Relaxed surfaces of Pb2Bi2S5 (Pnma)

Miller indices refer to the conventional cell with roughly a = 20.2 Å, b = 4.1 Å, c = 11.2 Å. A slab's termination, or an adsorbate's site, needn't be the most stable one. Unless it was free, the lattice is the bulk crystal's, which may come from another functional.

A (100) slab (8 Bi, 8 Pb and 20 S atoms), relaxed in r2SCAN+rVV10 with the first 18 atoms held:
36
Lattice="4.0866 0 0 0 11.3529 0 0 0 34.0254" pbc="T T F"
S 1.022 7.212 12.403
Bi 1.022 2.41 12.542
S 3.065 0.772 13.595
Pb 3.065 5.697 14.003
Bi 1.022 10.074 14.608
S 1.022 3.706 14.717
S 3.065 8.535 15.376
Pb 3.065 1.97 16.233
S 1.022 0.026 16.764
S 3.065 5.703 17.262
Pb 1.022 7.646 17.793
S 1.022 2.858 18.649
S 3.065 9.382 19.308
Bi 3.065 4.398 19.418
Pb 1.022 0.021 20.023
S 1.022 6.448 20.431
Bi 3.065 8.086 21.483
S 3.065 1.536 21.622
S 3.065 0.068 7.171
Pb 1.022 9.66 7.799
S 1.022 3.01 8.368
Bi 3.065 1.59 9.203
S 3.065 7.634 9.222
Pb 1.022 5.678 10.058
S 1.022 10.624 10.373
Bi 3.065 8.979 11.365
S 3.065 4.132 11.582
S 1.022 9.809 22.444
Bi 1.022 3.302 22.661
S 3.065 4.948 23.652
Pb 3.065 0.002 23.967
S 1.022 1.958 24.804
Bi 1.022 7.266 24.822
S 3.065 8.686 25.657
Pb 3.065 3.984 26.226
S 1.022 5.744 26.854
